Relaxed structures: Fm-3m RbI(100) on F-43m GaAs(100)

5 cells of RbI(100) on 8 of GaAs(100), with [031] along [001]; the film is strained by −2.3% and −2.3% in the plane and +0.4% along its normal. The learned potential PET-MAD placed the film on the substrate, for up to three pairs of terminations. DFT then relaxed up to 6 Å on each side of the interface, with the rest of the substrate held and the rest of the film rigid, and the same atoms of each slab alone.

The interface (64 As, 64 Ga, 25 I and 25 Rb atoms), relaxed in r2SCAN+rVV10:
178
Lattice="7.9899 7.9899 0 -7.9899 7.9899 0 0 0 51.84" pbc="T T F"
Ga 0.001 -0.001 6.75
Ga -3.994 3.994 6.75
Ga 3.996 3.994 6.75
Ga 0.001 7.989 6.75
As -0.006 2.286 6.845
As -0.003 5.703 6.844
As -4.001 6.281 6.845
As 3.989 6.281 6.845
As -3.998 9.698 6.844
As 3.992 9.698 6.844
As -0.006 10.276 6.845
As -0.003 13.692 6.844
Ga 1.994 1.995 8.352
Ga -2.001 5.99 8.352
Ga 1.993 5.991 8.351
Ga 5.989 5.99 8.352
Ga -2.002 9.986 8.351
Ga 1.994 9.985 8.352
Ga 5.987 9.986 8.351
Ga 1.993 13.981 8.351
As -2 3.992 9.8
As 1.999 3.991 9.798
As -5.995 7.987 9.8
As -1.996 7.986 9.798
As 1.995 7.987 9.8
As 5.994 7.986 9.798
As -2 11.982 9.8
As 1.999 11.981 9.798
Ga 0 0 11.207
Ga -3.995 3.995 11.207
Ga 0 3.995 11.207
Ga 3.995 3.995 11.207
Ga -3.995 7.99 11.207
Ga 0 7.99 11.207
Ga 3.995 7.99 11.207
Ga 0 11.985 11.207
As 0 1.998 12.619
As -3.995 5.992 12.619
As 0 5.992 12.619
As 3.995 5.992 12.619
As -3.995 9.987 12.619
As 0 9.987 12.619
As 3.995 9.987 12.619
As 0 13.982 12.619
Ga -1.998 1.998 14.032
Ga 1.997 1.997 14.032
Ga -5.992 5.992 14.032
Ga -1.998 5.992 14.032
Ga 1.998 5.992 14.032
Ga 5.992 5.992 14.032
Ga -1.997 9.987 14.032
Ga 1.998 9.987 14.032
As -1.998 3.995 15.444
As 1.998 3.995 15.444
As -5.992 7.99 15.444
As -1.998 7.99 15.444
As 1.997 7.99 15.444
As 5.992 7.99 15.444
As -1.998 11.985 15.444
As 1.997 11.985 15.444
Ga 0 0 16.857
Ga -3.995 3.995 16.857
Ga 0 3.995 16.857
Ga 3.995 3.995 16.857
Ga -3.995 7.99 16.857
Ga 0 7.99 16.857
Ga 3.995 7.99 16.857
Ga 0 11.985 16.857
As 0 1.998 18.269
As -3.995 5.992 18.269
As 0 5.992 18.269
As 3.995 5.992 18.269
As -3.995 9.987 18.269
As 0 9.987 18.269
As 3.995 9.987 18.269
As 0 13.982 18.269
Ga -1.998 1.998 19.681
Ga 1.997 1.997 19.681
Ga -5.992 5.992 19.681
Ga -1.998 5.992 19.681
Ga 1.998 5.992 19.681
Ga 5.992 5.992 19.681
Ga -1.997 9.987 19.681
Ga 1.998 9.987 19.681
As -1.998 3.995 21.094
As 1.998 3.995 21.094
As -5.992 7.99 21.094
As -1.998 7.99 21.094
As 1.997 7.99 21.094
As 5.992 7.99 21.094
As -1.998 11.985 21.094
As 1.997 11.985 21.094
Ga -0.002 0.011 22.51
Ga -3.993 4.014 22.503
Ga 0.001 3.994 22.502
Ga -3.997 7.995 22.501
Ga -0.002 7.975 22.503
Ga 3.997 7.986 22.505
Ga -3.993 11.978 22.511
Ga -0.002 11.991 22.504
As 0.009 2.008 23.924
As -3.978 6.01 23.909
As -0.017 5.98 23.911
As 3.977 5.99 23.925
As -4.005 9.981 23.924
As -0.02 9.983 23.897
As 4.014 9.996 23.898
As 0.012 13.989 23.923
Ga -5.949 6.023 25.345
Ga 5.99 5.995 25.342
Ga 1.996 9.993 25.292
Ga -1.98 2.022 25.353
Ga 1.997 2.002 25.37
Ga -1.998 5.996 25.362
Ga 1.95 5.969 25.352
Ga -2.015 9.968 25.352
As -2.296 4.018 26.849
As 1.711 8.014 26.827
Ga 3.988 7.969 26.794
Ga 0.004 12.014 26.797
As 2.281 11.974 26.825
As 2.228 4.003 26.859
As -6.227 7.987 26.854
As -1.701 7.975 26.851
As 6.272 8.002 26.87
As -2.28 11.975 26.869
Ga -0.04 3.814 27.424
Ga -3.96 8.168 27.42
I -0.256 2.763 30.082
I -3.762 9.148 30.106
Rb -2.023 5.948 30.223
Rb 2.882 4.491 30.312
Rb -6.897 7.41 30.288
Rb 4.339 9.163 30.302
Rb -0.373 10.715 30.276
I -2.006 13.942 30.603
I 1.12 7.513 30.671
I 2.834 12.359 30.683
Rb -0.411 2.757 34.029
I 2.793 4.292 34.027
I -2.011 5.925 33.999
I -6.806 7.567 34.019
Rb -3.604 9.098 34.041
I 4.412 9.141 34.036
I -0.442 10.704 34.027
Rb -2.004 13.918 34.136
Rb 1.208 7.523 34.162
Rb 2.759 12.321 34.169
I -0.4 2.721 37.737
Rb 2.796 4.319 37.737
Rb -1.998 5.917 37.737
Rb -6.792 7.515 37.737
I 1.198 7.515 37.737
I -3.596 9.113 37.737
Rb 4.394 9.113 37.737
Rb -0.4 10.711 37.737
I 2.796 12.309 37.737
I -1.998 13.907 37.737
Rb -0.389 2.731 41.413
I 2.793 4.323 41.405
I -2.001 5.921 41.405
I -6.795 7.519 41.405
Rb 1.209 7.525 41.413
Rb -3.585 9.123 41.413
I 4.391 9.117 41.405
I -0.403 10.715 41.405
Rb 2.807 12.319 41.413
Rb -1.987 13.917 41.413
I -0.399 2.725 45.084
Rb 2.798 4.323 45.065
Rb -1.995 5.921 45.065
Rb -6.789 7.519 45.065
I 1.199 7.519 45.084
I -3.595 9.117 45.084
Rb 4.396 9.117 45.065
Rb -0.397 10.715 45.065
I 2.797 12.313 45.084
I -1.997 13.911 45.084

The strained slab of Fm-3m RbI(100) alone (25 I and 25 Rb atoms), relaxed in r2SCAN+rVV10:
50
Lattice="7.9899 7.9899 0 -7.9899 7.9899 0 0 0 28" pbc="T T F"
I -3.588 9.123 6.649
I -1.995 13.913 6.642
I -0.397 2.732 6.676
Rb 2.8 4.318 6.708
Rb -1.997 5.921 6.71
Rb -6.788 7.523 6.702
I 1.203 7.518 6.667
Rb 4.399 9.117 6.709
Rb -0.39 10.714 6.684
I 2.797 12.32 6.656
Rb -0.384 2.72 10.348
Rb 1.206 7.512 10.343
Rb -3.579 9.111 10.335
I -0.386 10.714 10.345
Rb 2.811 12.307 10.332
Rb -1.976 13.901 10.326
I 2.816 4.323 10.354
I -1.985 5.92 10.354
I -6.774 7.516 10.35
I 4.405 9.113 10.353
I -0.393 2.712 14.011
Rb 2.803 4.31 14.011
Rb -1.991 5.908 14.011
Rb -6.785 7.506 14.011
I 1.205 7.506 14.011
I -3.589 9.104 14.011
Rb 4.401 9.104 14.011
Rb -0.393 10.702 14.011
I 2.803 12.3 14.011
I -1.991 13.898 14.011
Rb -0.382 2.722 17.686
I 2.8 4.314 17.679
I -1.994 5.912 17.679
I -6.788 7.51 17.679
Rb 1.216 7.516 17.686
Rb -3.578 9.114 17.686
I 4.398 9.108 17.679
I -0.396 10.706 17.679
Rb 2.814 12.31 17.686
Rb -1.98 13.908 17.686
Rb 2.805 4.314 21.338
Rb -1.989 5.912 21.338
Rb -6.783 7.51 21.338
Rb 4.403 9.108 21.338
Rb -0.391 10.706 21.338
I -0.392 2.716 21.358
I 1.206 7.51 21.358
I -3.588 9.108 21.358
I 2.804 12.304 21.358
I -1.99 13.902 21.358

The interface (64 As, 64 Ga, 25 I and 25 Rb atoms), relaxed in r2SCAN+rVV10:
178
Lattice="7.9899 7.9899 0 -7.9899 7.9899 0 0 0 56" pbc="T T F"
As 0.002 5.972 7.463
As -3.993 9.967 7.463
As 3.997 9.967 7.463
As 0.002 13.962 7.463
Ga -1.498 5.989 9.248
Ga -5.493 9.984 9.248
Ga 2.497 9.984 9.248
Ga -1.498 13.979 9.248
Ga 1.494 5.989 9.255
Ga -2.501 9.984 9.255
Ga 5.489 9.984 9.255
Ga 1.494 13.979 9.255
As -1.999 3.994 10.574
As 1.998 3.991 10.576
As -5.993 7.989 10.574
As -1.997 7.986 10.576
As 1.996 7.989 10.574
As 5.993 7.986 10.576
As -1.998 11.984 10.574
As 1.998 11.981 10.576
Ga 0 0.022 12.008
Ga -3.995 4.017 12.008
Ga -0.001 3.974 12.007
Ga 3.995 4.017 12.008
Ga -3.996 7.969 12.007
Ga 0 8.012 12.008
Ga 3.994 7.969 12.007
Ga -0.001 11.964 12.007
As 0 1.998 13.422
As -3.995 5.992 13.422
As 0 5.992 13.422
As 3.995 5.992 13.422
As -3.995 9.987 13.422
As 0 9.987 13.422
As 3.995 9.987 13.422
As 0 13.982 13.422
Ga -1.998 1.998 14.835
Ga 1.997 1.997 14.835
Ga -5.992 5.992 14.835
Ga -1.998 5.992 14.835
Ga 1.998 5.992 14.835
Ga 5.992 5.992 14.835
Ga -1.997 9.987 14.835
Ga 1.998 9.987 14.835
As -1.998 3.995 16.247
As 1.998 3.995 16.247
As -5.992 7.99 16.247
As -1.998 7.99 16.247
As 1.997 7.99 16.247
As 5.992 7.99 16.247
As -1.998 11.985 16.247
As 1.997 11.985 16.247
Ga 0 0 17.66
Ga -3.995 3.995 17.66
Ga 0 3.995 17.66
Ga 3.995 3.995 17.66
Ga -3.995 7.99 17.66
Ga 0 7.99 17.66
Ga 3.995 7.99 17.66
Ga 0 11.985 17.66
As 0 1.998 19.072
As -3.995 5.992 19.072
As 0 5.992 19.072
As 3.995 5.992 19.072
As -3.995 9.987 19.072
As 0 9.987 19.072
As 3.995 9.987 19.072
As 0 13.982 19.072
Ga -1.998 1.998 20.484
Ga 1.997 1.997 20.484
Ga -5.992 5.992 20.484
Ga -1.998 5.992 20.484
Ga 1.998 5.992 20.484
Ga 5.992 5.992 20.484
Ga -1.997 9.987 20.484
Ga 1.998 9.987 20.484
As -1.998 3.995 21.897
As 1.998 3.995 21.897
As -5.992 7.99 21.897
As -1.998 7.99 21.897
As 1.997 7.99 21.897
As 5.992 7.99 21.897
As -1.998 11.985 21.897
As 1.997 11.985 21.897
Ga 0 0 23.309
Ga -3.995 3.995 23.309
Ga 0 3.995 23.309
Ga 3.995 3.995 23.309
Ga -3.995 7.99 23.309
Ga 0 7.99 23.309
Ga 3.995 7.99 23.309
Ga 0 11.985 23.309
As -0.002 2.011 24.732
As -4.011 6.004 24.735
As 0.006 5.993 24.693
As 3.993 5.98 24.731
As -3.995 9.988 24.699
As 0.002 9.975 24.737
As 3.999 9.988 24.721
As -0.001 13.981 24.724
Ga -1.972 6.003 26.102
Ga 1.972 5.981 26.129
Ga -5.968 10.003 26.123
Ga -2.028 9.975 26.129
Ga 2.022 9.971 26.149
Ga -1.986 13.963 26.144
Ga -2.012 2.017 26.151
Ga 1.968 13.995 26.168
As 5.999 7.988 27.538
As 2.006 3.994 27.594
As -1.969 4.054 27.561
As 2.005 7.944 27.578
As -5.987 8.049 27.58
As -1.992 7.972 27.574
As -2.015 11.943 27.577
As 2.002 11.973 27.561
Ga -0.018 0.473 28.905
Ga 0.002 3.493 28.92
Ga -3.982 4.524 28.863
Ga 4.003 4.51 28.933
Ga -3.994 7.454 28.885
Ga 4.029 7.518 28.905
Ga 0.01 8.546 28.876
Ga 0.003 11.431 28.872
As -0.641 1.981 30.578
As -4.598 5.989 30.591
As 4.512 6.021 30.637
As 0.425 9.981 30.667
I -0.528 5.067 33.567
Rb -2.122 8.243 33.604
I 5.848 8.247 33.741
I -3.724 11.407 33.669
Rb 4.279 11.463 33.655
Rb -0.558 13.034 33.654
Rb 1.066 1.873 33.799
Rb 2.66 6.628 33.758
I -5.357 6.662 33.926
I 1.09 9.85 33.991
Rb -0.546 5.06 37.345
I 1.057 1.866 37.438
I 2.656 6.638 37.42
I -2.134 8.244 37.362
Rb 5.85 8.245 37.408
Rb -3.723 11.434 37.378
I 4.261 11.442 37.377
I -0.54 13.045 37.38
Rb -5.33 6.647 37.495
Rb 1.059 9.849 37.527
Rb 1.058 1.855 41.085
I -0.539 5.051 41.085
I -5.333 6.649 41.085
Rb 2.656 6.649 41.085
Rb -2.138 8.247 41.085
I 5.852 8.247 41.085
I 1.059 9.845 41.085
I -3.736 11.443 41.085
Rb 4.254 11.443 41.085
Rb -0.539 13.041 41.085
I 1.056 1.859 44.754
Rb -0.528 5.061 44.761
Rb -5.322 6.659 44.761
I 2.654 6.653 44.754
I -2.14 8.251 44.754
Rb 5.864 8.257 44.761
Rb 1.07 9.855 44.761
I 4.252 11.447 44.754
Rb -3.724 11.453 44.761
I -0.542 13.045 44.754
Rb 1.061 1.859 48.413
I -0.538 5.055 48.432
I -5.332 6.653 48.432
Rb 2.659 6.653 48.413
Rb -2.135 8.251 48.413
I 5.854 8.251 48.432
I 1.06 9.849 48.432
I -3.734 11.447 48.432
Rb 4.257 11.447 48.413
Rb -0.537 13.045 48.413
